Relaxed structures: Pd5Al with Fe on 2 of 20 Pd sites

The cell and atoms relaxed within their starting symmetry. The learned potential PET-MAD chose the sites of any additives.

The crystal (Al4Fe2Pd18), relaxed in r2SCAN:
{"group": "Pm", "cell": {"a": 8.082, "b": 3.985, "c": 10.805, "beta": 91.22}, "sites": [["Al", "1a", 0.1186, 0, 0.9182], ["Al", "1a", 0.3744, 0, 0.4279], ["Al", "1b", 0.6061, 0.5, 0.5887], ["Al", "1b", 0.9124, 0.5, 0.0673], ["Fe", "1a", 0.7213, 0, 0.2039], ["Fe", "1b", 0.5521, 0.5, 0.3178], ["Pd", "1a", 0.0466, 0, 0.1676], ["Pd", "1a", 0.0637, 0, 0.4282], ["Pd", "1a", 0.1047, 0, 0.6823], ["Pd", "1a", 0.4062, 0, 0.191], ["Pd", "1a", 0.4315, 0, 0.9371], ["Pd", "1a", 0.446, 0, 0.6693], ["Pd", "1a", 0.6969, 0, 0.4453], ["Pd", "1a", 0.7759, 0, 0.6985], ["Pd", "1a", 0.7846, 0, 0.9615], ["Pd", "1b", 0.229, 0.5, 0.3009], ["Pd", "1b", 0.2306, 0.5, 0.0483], ["Pd", "1b", 0.2725, 0.5, 0.5475], ["Pd", "1b", 0.2801, 0.5, 0.8007], ["Pd", "1b", 0.5937, 0.5, 0.0785], ["Pd", "1b", 0.6113, 0.5, 0.8214], ["Pd", "1b", 0.8761, 0.5, 0.3058], ["Pd", "1b", 0.9149, 0.5, 0.5611], ["Pd", "1b", 0.9509, 0.5, 0.8312]]}
